Relaxed structures from a DFT study of Al on B's site at the coherent twin boundary on (111) in BP (F-43m); a rotation twin

They can include metastable forms, forms that only their symmetry keeps from distorting, and reference structures, such as a clean host or a free molecule. Many lattices were held, and may come from another functional. Learned potentials proposed many of the starting structures, and made any amorphous part.

The perfect crystal (BP), relaxed in r2SCAN with the lattice free:
{"group": "F-43m", "cell": {"a": 4.532}, "sites": [["B", "4a", 0, 0, 0], ["P", "4c", 0.25, 0.25, 0.25]]}

A periodic cell with the fault and no guest (BP), relaxed in r2SCAN:
{"group": "P6_3mc", "cell": {"a": 3.205, "c": 36.678}, "sites": [["B", "2a", 0, 0, 0.0707], ["B", "2a", 0, 0, 0.3567], ["B", "2b", "1/3", "2/3", 0.142], ["B", "2b", "1/3", "2/3", 0.2855], ["B", "2b", "1/3", "2/3", 0.4994], ["B", "2b", "1/3", "2/3", 0.7134], ["B", "2b", "1/3", "2/3", 0.928], ["P", "2a", 0, 0, 0.1242], ["P", "2a", 0, 0, 0.4102], ["P", "2b", "1/3", "2/3", 0.1955], ["P", "2b", "1/3", "2/3", 0.3389], ["P", "2b", "1/3", "2/3", 0.5529], ["P", "2b", "1/3", "2/3", 0.7675], ["P", "2b", "1/3", "2/3", 0.9815]]}

A periodic cell with the fault and a point defect at one site (1 Al, 167 B and 168 P atoms), relaxed in r2SCAN:
336
Lattice="9.6139 -5.5506 0 0 11.1011 0 0 0 36.678" pbc="T T T"
P 4.798 -2.769 1.914
P 8.008 -2.774 1.922
P -0.001 0.001 1.929
P 3.206 0.003 1.922
P 6.409 0.001 1.926
P 1.604 2.777 1.922
P 4.815 2.781 1.914
P 8.012 2.774 1.922
P -0.001 5.542 1.914
P 3.204 5.552 1.926
P 6.407 5.554 1.922
P 1.601 8.324 1.922
B 6.394 -3.691 2.558
B 1.603 -0.925 2.579
B 4.805 -0.922 2.578
B 8.011 -0.926 2.578
B 0 1.853 2.579
B 3.219 1.86 2.558
B 6.411 1.852 2.578
B 1.602 4.624 2.578
B 4.808 4.628 2.578
B 8.01 4.626 2.579
B -0.001 7.385 2.558
B 3.202 7.403 2.578
P 6.388 -3.687 4.507
P 1.607 -0.927 4.542
P 4.805 -0.921 4.542
P 8.009 -0.927 4.542
P 0 1.856 4.542
P 3.226 1.863 4.507
P 6.413 1.851 4.542
P 1.604 4.623 4.542
P 4.808 4.629 4.542
P 8.007 4.624 4.542
P 0 7.377 4.507
P 3.201 7.401 4.542
B 7.977 -4.605 5.151
B 3.206 -1.85 5.201
B 6.404 -1.846 5.197
B 1.637 0.946 5.151
B 4.813 0.929 5.197
B 8.011 0.92 5.197
B 0 3.703 5.201
B 3.21 3.705 5.197
B 6.408 3.7 5.201
B 1.603 6.47 5.197
B 4.801 6.479 5.197
B 0 9.212 5.151
P 7.816 -4.512 7.087
P 1.798 1.038 7.087
P 0 9.026 7.087
P 3.204 -1.849 7.166
P 6.386 -1.821 7.168
P 4.844 0.932 7.168
P 7.999 0.89 7.168
P 0 3.699 7.166
P 3.229 3.729 7.168
P 6.411 3.701 7.166
P 1.615 6.441 7.168
P 4.77 6.482 7.168
B 4.802 -2.772 7.825
B 7.974 -2.724 7.824
Al 0 0.001 7.839
B 3.267 0.008 7.824
B 6.41 0.001 7.825
B 7.988 2.718 7.824
B 1.641 2.826 7.824
B 4.813 2.779 7.825
B 0 5.544 7.825
B 3.205 5.551 7.825
B 6.347 5.558 7.824
B 1.627 8.268 7.824
P 4.806 -2.774 9.815
P 8.006 -2.773 9.82
P 3.21 0.005 9.819
P 6.41 0 9.817
P 1.61 2.777 9.819
P 4.809 2.776 9.815
P 8.014 2.769 9.819
P 0.001 5.549 9.815
P 3.205 5.551 9.817
P 6.405 5.555 9.82
P 1.601 8.319 9.819
P 0.001 0 10.062
B 7.982 -4.608 10.535
B 3.205 -1.85 10.475
B 6.407 -1.849 10.481
B 1.633 0.943 10.535
B 4.81 0.927 10.481
B 8.013 0.922 10.481
B 0.001 3.7 10.475
B 3.208 3.701 10.481
B 6.41 3.701 10.475
B 1.602 6.473 10.481
B 4.805 6.478 10.481
B 0.001 9.216 10.535
P 3.205 -1.85 12.439
P 6.407 -1.849 12.444
P 4.81 0.927 12.444
P 8.013 0.921 12.444
P 0.001 3.7 12.439
P 3.209 3.701 12.444
P 6.411 3.701 12.439
P 1.602 6.472 12.444
P 4.805 6.478 12.444
P 7.989 -4.612 12.477
P 1.627 0.938 12.477
P 0.001 9.224 12.477
B 6.396 -3.692 13.119
B 1.606 -0.927 13.104
B 4.806 -0.923 13.096
B 8.011 -0.927 13.096
B 0.001 1.854 13.104
B 3.22 1.858 13.119
B 6.412 1.85 13.096
B 1.604 4.623 13.096
B 4.809 4.627 13.096
B 8.009 4.624 13.104
B 0.001 7.384 13.119
B 3.203 7.401 13.096
P 6.402 -3.696 15.072
P 1.605 -0.926 15.064
P 4.807 -0.925 15.059
P 8.012 -0.927 15.059
P 0.001 1.852 15.064
P 3.214 1.855 15.072
P 6.411 1.851 15.059
P 1.603 4.624 15.059
P 4.809 4.626 15.059
P 8.011 4.624 15.064
P 0.001 7.391 15.072
P 3.204 7.401 15.059
B 4.802 -2.773 15.719
B 8.01 -2.775 15.716
B 0.001 0 15.713
B 3.207 0.001 15.716
B 6.41 0 15.711
B 1.605 2.776 15.716
B 4.813 2.778 15.719
B 8.013 2.773 15.716
B 0.001 5.544 15.719
B 3.205 5.55 15.711
B 6.408 5.552 15.716
B 1.603 8.323 15.716
P 4.805 -2.774 17.677
P 8.012 -2.775 17.676
P 0.001 0 17.674
P 3.206 0 17.676
P 6.41 0 17.673
P 1.603 2.776 17.676
P 4.811 2.777 17.677
P 8.012 2.775 17.676
P 0.001 5.547 17.678
P 3.205 5.55 17.673
P 6.409 5.55 17.676
P 1.603 8.325 17.676
B 8.012 -4.626 18.327
B 3.204 -1.85 18.33
B 6.409 -1.85 18.327
B 1.603 0.925 18.327
B 4.808 0.925 18.327
B 8.012 0.924 18.327
B 0.001 3.699 18.33
B 3.206 3.701 18.327
B 6.411 3.701 18.33
B 1.603 6.474 18.327
B 4.807 6.476 18.327
B 0.001 9.251 18.327
P 8.012 -4.625 20.287
P 3.204 -1.85 20.289
P 6.41 -1.85 20.287
P 1.603 0.925 20.287
P 4.808 0.925 20.287
P 8.012 0.925 20.287
P 0.001 3.7 20.289
P 3.205 3.701 20.287
P 6.41 3.701 20.289
P 1.603 6.475 20.287
P 4.807 6.476 20.287
P 0.001 9.251 20.287
B 6.409 -3.7 20.94
B 1.602 -0.925 20.941
B 4.807 -0.925 20.94
B 8.012 -0.925 20.94
B 0 1.85 20.941
B 3.205 1.85 20.939
B 6.41 1.85 20.94
B 1.603 4.625 20.94
B 4.807 4.626 20.94
B 8.012 4.626 20.941
B 0 7.4 20.939
B 3.205 7.401 20.94
P 6.409 -3.7 22.9
P 1.602 -0.925 22.9
P 4.807 -0.925 22.9
P 8.012 -0.925 22.9
P 0 1.85 22.9
P 3.205 1.851 22.9
P 6.409 1.85 22.9
P 1.603 4.626 22.9
P 4.807 4.626 22.9
P 8.012 4.626 22.9
P 0 7.401 22.9
P 3.205 7.401 22.9
B 4.807 -2.775 23.552
B 8.011 -2.775 23.552
B 0 0 23.553
B 3.205 0 23.552
B 6.409 0 23.552
B 1.602 2.775 23.552
B 4.807 2.776 23.552
B 8.012 2.776 23.552
B 0 5.551 23.552
B 3.205 5.551 23.552
B 6.409 5.551 23.552
B 1.602 8.326 23.552
P 4.807 -2.775 25.511
P 8.011 -2.775 25.511
P 0 0.001 25.511
P 3.204 0.001 25.511
P 6.409 0.001 25.511
P 1.602 2.776 25.511
P 4.807 2.776 25.511
P 8.011 2.776 25.511
P 0 5.551 25.511
P 3.204 5.551 25.511
P 6.409 5.551 25.511
P 1.602 8.326 25.511
B 8.011 -4.625 26.164
B 3.204 -1.85 26.164
B 6.409 -1.85 26.164
B 1.602 0.926 26.164
B 4.806 0.926 26.164
B 8.011 0.926 26.164
B 0 3.701 26.164
B 3.204 3.701 26.164
B 6.409 3.701 26.164
B 1.602 6.476 26.164
B 4.807 6.476 26.164
B 0 9.251 26.164
P 8.011 -4.625 28.147
P 3.204 -1.849 28.148
P 6.409 -1.85 28.148
P 1.602 0.926 28.147
P 4.806 0.926 28.148
P 8.011 0.926 28.148
P -0.001 3.701 28.148
P 3.204 3.701 28.148
P 6.409 3.701 28.148
P 1.602 6.476 28.147
P 4.806 6.476 28.148
P -0.001 9.252 28.147
B 4.806 -2.774 28.805
B 8.011 -2.775 28.805
B -0.001 0.001 28.804
B 3.204 0.001 28.805
B 6.409 0.001 28.805
B 1.602 2.776 28.805
B 4.806 2.776 28.805
B 8.011 2.776 28.805
B -0.001 5.551 28.805
B 3.204 5.551 28.805
B 6.409 5.551 28.805
B 1.602 8.327 28.805
P 9.613 -5.55 30.761
P 4.806 -2.774 30.762
P 8.011 -2.774 30.762
P 3.203 0.001 30.762
P 6.408 0.001 30.762
P 9.613 0.001 30.762
P 1.601 2.776 30.762
P 4.806 2.776 30.762
P 8.011 2.776 30.762
P 3.204 5.552 30.762
P 6.408 5.552 30.762
P 1.601 8.327 30.762
B 6.408 -3.699 31.415
B 1.601 -0.924 31.414
B 4.806 -0.924 31.414
B 8.01 -0.924 31.414
B -0.001 1.851 31.414
B 3.204 1.851 31.415
B 6.408 1.851 31.414
B 1.602 4.627 31.414
B 4.806 4.627 31.414
B 8.011 4.627 31.414
B -0.001 7.402 31.415
B 3.204 7.402 31.414
P 6.408 -3.699 33.375
P 9.613 -3.7 33.373
P 1.6 -0.923 33.373
P 4.806 -0.924 33.374
P 8.01 -0.924 33.374
P 3.203 1.851 33.375
P 6.408 1.851 33.374
P 9.613 1.851 33.375
P 1.601 4.626 33.374
P 4.806 4.627 33.374
P 8.011 4.627 33.373
P 3.203 7.402 33.374
B 8.011 -4.624 34.028
B 3.202 -1.848 34.024
B 6.408 -1.849 34.027
B 1.601 0.926 34.028
B 4.806 0.926 34.027
B 8.01 0.926 34.027
B -0.001 3.7 34.024
B 3.204 3.702 34.027
B 6.41 3.702 34.024
B 9.613 3.702 34.028
B 1.602 6.477 34.027
B 4.806 6.477 34.027
P 8.011 -4.624 35.989
P 3.202 -1.848 35.983
P 6.407 -1.848 35.987
P 1.601 0.926 35.989
P 4.807 0.927 35.987
P 8.011 0.925 35.987
P -0.001 3.699 35.983
P 3.205 3.702 35.987
P 6.411 3.703 35.983
P 1.601 6.476 35.987
P 4.805 6.478 35.987
P -0.001 9.252 35.989
B 4.801 -2.771 36.635
B 8.011 -2.774 36.639
B -0.001 0.001 36.644
B 3.204 0.001 36.639
B 6.409 0.001 36.642
B 1.602 2.777 36.639
B 4.811 2.779 36.635
B 8.011 2.776 36.639
B -0.001 5.546 36.635
B 3.204 5.552 36.642
B 6.408 5.552 36.639
B 1.602 8.327 36.639

A periodic cell with the fault and a point defect at one site (1 Al, 167 B and 168 P atoms), relaxed in r2SCAN:
336
Lattice="9.6139 -5.5506 0 0 11.1011 0 0 0 36.678" pbc="T T T"
P 4.805 -2.774 1.923
P 8.01 -2.774 1.926
P -0.001 0.001 1.928
P 3.204 0.001 1.927
P 6.408 0.002 1.923
P 9.613 0 1.923
P 1.602 2.776 1.927
P 4.807 2.776 1.926
P 8.012 2.776 1.923
P 3.204 5.55 1.923
P 6.409 5.552 1.923
P 1.602 8.326 1.926
B 6.406 -3.698 2.576
B 1.602 -0.924 2.581
B 4.807 -0.925 2.578
B 8.009 -0.923 2.576
B -0.001 1.851 2.581
B 3.204 1.851 2.581
B 6.411 1.852 2.576
B 1.602 4.627 2.578
B 4.809 4.627 2.575
B 8.01 4.626 2.578
B 0 7.399 2.576
B 3.204 7.399 2.576
P 6.405 -3.698 4.535
P 9.612 -3.699 4.543
P 4.808 -0.926 4.538
P 8.007 -0.923 4.535
P 3.206 1.851 4.542
P 6.413 1.852 4.534
P 1.602 4.627 4.538
P 4.811 4.628 4.534
P 8.01 4.625 4.538
P 0 7.396 4.535
P 3.204 7.396 4.535
P 1.602 10.174 4.543
B 6.408 -1.85 5.195
B 9.607 -1.844 5.184
B 1.602 0.925 5.202
B 4.815 0.928 5.184
B 8.011 0.925 5.192
B 3.211 3.706 5.184
B 6.409 3.7 5.195
B 9.612 3.692 5.184
B 1.602 6.475 5.195
B 4.806 6.475 5.192
B 8.003 6.478 5.184
B 3.206 9.242 5.184
P 9.605 -1.838 7.138
P 4.823 0.925 7.138
P 3.213 3.713 7.138
P 9.606 3.686 7.138
P 7.996 6.475 7.139
P 3.212 9.236 7.138
P 6.411 -1.852 7.159
P 1.602 0.924 7.168
P 8.011 0.924 7.154
P 6.407 3.698 7.159
P 1.602 6.477 7.159
P 4.807 6.475 7.154
B 8.015 -2.778 7.81
B 3.239 -0.02 7.767
B 6.417 -0.002 7.817
B 9.61 0.007 7.817
B 1.602 2.814 7.767
B 4.803 2.772 7.81
B 8.007 2.768 7.817
B 6.401 5.548 7.818
B 9.58 5.53 7.767
B 3.208 5.558 7.817
B 1.602 8.329 7.81
B 4.812 8.318 7.817
P 3.407 -0.118 9.72
P 1.603 3.008 9.72
P 9.411 5.432 9.72
P 8.013 -2.777 9.8
P 6.448 -0.005 9.811
P 9.597 0.034 9.811
P 7.99 2.742 9.811
P 4.806 2.773 9.8
P 6.37 5.546 9.811
P 3.221 5.585 9.811
P 1.603 8.325 9.8
P 4.829 8.293 9.811
B 6.415 -1.855 10.467
B 9.586 -1.796 10.467
Al 1.602 0.924 10.462
B 4.869 0.92 10.467
B 8.011 0.924 10.475
B 9.579 3.647 10.467
B 6.404 3.696 10.467
B 3.233 3.755 10.467
B 1.602 6.48 10.467
B 4.807 6.474 10.475
B 7.949 6.47 10.467
B 3.239 9.198 10.467
P 3.21 -1.854 12.437
P 6.413 -1.854 12.433
P 4.812 0.92 12.437
P 8.011 0.923 12.439
P 0 3.705 12.437
P 3.204 3.705 12.437
P 6.405 3.697 12.433
P 9.609 3.696 12.437
P 1.602 6.479 12.433
P 4.807 6.474 12.439
P 8.007 6.471 12.437
P 1.602 0.924 12.673
B 9.583 -3.684 13.144
B 4.811 -0.929 13.091
B 8.012 -0.926 13.094
B 6.41 1.849 13.094
B 3.235 1.866 13.144
B 1.602 4.629 13.091
B 4.807 4.624 13.094
B 8.008 4.622 13.091
B -0.001 7.399 13.094
B 3.205 7.399 13.094
B 6.409 7.399 13.094
B 1.602 10.139 13.144
P 6.408 -3.7 15.06
P 9.59 -3.688 15.09
P 4.808 -0.927 15.056
P 8.009 -0.926 15.06
P 3.228 1.863 15.09
P 6.41 1.851 15.06
P 1.602 4.626 15.056
P 4.809 4.625 15.06
P 8.01 4.624 15.056
P 0 7.398 15.06
P 3.204 7.398 15.06
P 1.602 10.148 15.09
B 7.998 -2.769 15.735
B 3.208 -0.003 15.717
B 6.409 0 15.712
B 9.613 -0.002 15.712
B 1.602 2.778 15.717
B 4.82 2.782 15.735
B 8.012 2.774 15.712
B 3.205 5.549 15.712
B 9.61 5.547 15.717
B 6.409 5.551 15.712
B 1.602 8.309 15.735
B 4.805 8.324 15.712
P 4.806 -2.776 17.675
P 8.003 -2.771 17.688
P 3.206 -0.002 17.678
P 6.408 0 17.675
P 1.602 2.777 17.678
P 4.814 2.779 17.688
P 8.012 2.775 17.675
P 0 5.549 17.676
P 3.204 5.549 17.676
P 9.612 5.549 17.678
P 6.409 5.55 17.676
P 1.602 8.317 17.688
B 8.009 -4.625 18.332
B 6.404 -1.848 18.336
B 9.612 -1.85 18.332
B 1.602 0.925 18.328
B 4.808 0.925 18.332
B 8.011 0.925 18.328
B 3.206 3.701 18.332
B 6.413 3.702 18.336
B 1.602 6.47 18.336
B 4.806 6.475 18.328
B -0.001 9.249 18.332
B 3.204 9.249 18.332
P 8.011 -4.625 20.292
P 3.204 -1.851 20.292
P 6.406 -1.849 20.294
P 1.602 0.925 20.29
P 4.807 0.925 20.292
P 8.011 0.925 20.289
P -0.001 3.701 20.292
P 3.204 3.701 20.292
P 6.411 3.702 20.294
P 1.602 6.473 20.294
P 4.806 6.476 20.289
P -0.001 9.251 20.292
B 6.408 -3.7 20.944
B 1.602 -0.925 20.943
B 4.805 -0.924 20.946
B 8.01 -0.924 20.944
B -0.001 1.85 20.943
B 3.204 1.85 20.943
B 6.409 1.851 20.943
B 1.602 4.624 20.946
B 4.807 4.626 20.944
B 8.012 4.626 20.946
B -0.001 7.4 20.944
B 3.204 7.4 20.944
P 6.409 -3.7 22.904
P 1.602 -0.924 22.904
P 4.806 -0.924 22.905
P 8.011 -0.924 22.904
P 0 1.851 22.904
P 3.204 1.851 22.904
P 6.409 1.851 22.904
P 1.602 4.625 22.905
P 4.807 4.626 22.904
P 8.012 4.627 22.905
P 0 7.401 22.904
P 3.204 7.401 22.904
B 4.806 -2.775 23.556
B 8.011 -2.774 23.556
B 0 0.001 23.557
B 3.204 0.001 23.557
B 6.409 0.001 23.556
B 1.602 2.776 23.557
B 4.807 2.776 23.556
B 8.011 2.776 23.556
B -0.001 5.551 23.556
B 3.204 5.551 23.556
B 6.409 5.551 23.556
B 1.602 8.326 23.556
P 4.807 -2.774 25.515
P 8.011 -2.774 25.515
P 0 0.001 25.515
P 3.204 0.001 25.515
P 6.409 0.001 25.515
P 1.602 2.776 25.515
P 4.807 2.777 25.514
P 8.012 2.776 25.515
P 0 5.552 25.515
P 3.205 5.552 25.515
P 6.409 5.552 25.515
P 1.602 8.327 25.515
B 8.012 -4.624 26.169
B 3.204 -1.849 26.169
B 6.409 -1.849 26.169
B 1.602 0.927 26.17
B 4.807 0.927 26.169
B 8.012 0.926 26.169
B 0 3.701 26.169
B 3.205 3.702 26.169
B 6.41 3.702 26.168
B 1.602 6.477 26.169
B 4.807 6.477 26.169
B 0 9.252 26.169
P 8.012 -4.624 28.152
P 3.205 -1.848 28.152
P 6.409 -1.848 28.152
P 1.602 0.927 28.152
P 4.807 0.927 28.152
P 8.012 0.927 28.152
P 0 3.702 28.152
P 3.205 3.702 28.152
P 6.41 3.702 28.152
P 1.602 6.477 28.152
P 4.807 6.477 28.152
P 0 9.253 28.152
B 4.807 -2.773 28.809
B 8.012 -2.773 28.809
B 0 0.002 28.81
B 3.205 0.002 28.81
B 6.409 0.002 28.809
B 1.603 2.777 28.809
B 4.807 2.777 28.809
B 8.012 2.777 28.809
B 0 5.552 28.81
B 3.205 5.552 28.809
B 6.409 5.553 28.809
B 1.603 8.328 28.809
P 4.807 -2.773 30.767
P 8.012 -2.773 30.766
P 0 0.002 30.767
P 3.205 0.002 30.767
P 6.409 0.002 30.766
P 1.602 2.777 30.766
P 4.807 2.777 30.766
P 8.012 2.777 30.766
P 0 5.552 30.767
P 3.205 5.553 30.766
P 6.409 5.553 30.767
P 1.602 8.328 30.766
B 6.409 -3.698 31.419
B 1.602 -0.923 31.419
B 4.807 -0.923 31.419
B 8.012 -0.923 31.419
B 0 1.852 31.419
B 3.205 1.852 31.418
B 6.409 1.852 31.419
B 1.603 4.628 31.419
B 4.807 4.628 31.419
B 8.012 4.627 31.419
B 0 7.403 31.419
B 3.205 7.403 31.419
P 6.409 -3.698 33.378
P 1.602 -0.923 33.378
P 4.807 -0.923 33.379
P 8.011 -0.923 33.378
P 0 1.852 33.378
P 3.204 1.852 33.378
P 6.409 1.852 33.378
P 1.602 4.627 33.379
P 4.807 4.627 33.378
P 8.011 4.627 33.379
P 0 7.403 33.378
P 3.204 7.403 33.378
B 8.012 -4.623 34.031
B 3.204 -1.848 34.031
B 6.409 -1.848 34.031
B 1.602 0.927 34.031
B 4.806 0.927 34.031
B 8.012 0.927 34.03
B 0 3.702 34.031
B 3.204 3.702 34.031
B 6.409 3.702 34.031
B 1.602 6.478 34.031
B 4.807 6.478 34.03
B 0 9.253 34.031
P 8.011 -4.624 35.991
P 3.204 -1.848 35.991
P 6.409 -1.849 35.991
P 1.602 0.927 35.992
P 4.806 0.927 35.991
P 8.011 0.927 35.99
P 0 3.701 35.991
P 3.204 3.702 35.991
P 6.409 3.702 35.991
P 1.602 6.477 35.991
P 4.806 6.477 35.99
P 0 9.253 35.991
B 4.806 -2.773 36.642
B 8.011 -2.774 36.644
B 0 0.002 36.645
B 3.204 0.002 36.645
B 6.408 0.002 36.642
B 1.602 2.777 36.645
B 4.806 2.777 36.644
B 8.012 2.777 36.642
B 0 5.551 36.642
B 3.204 5.552 36.642
B 6.409 5.552 36.642
B 1.602 8.328 36.644
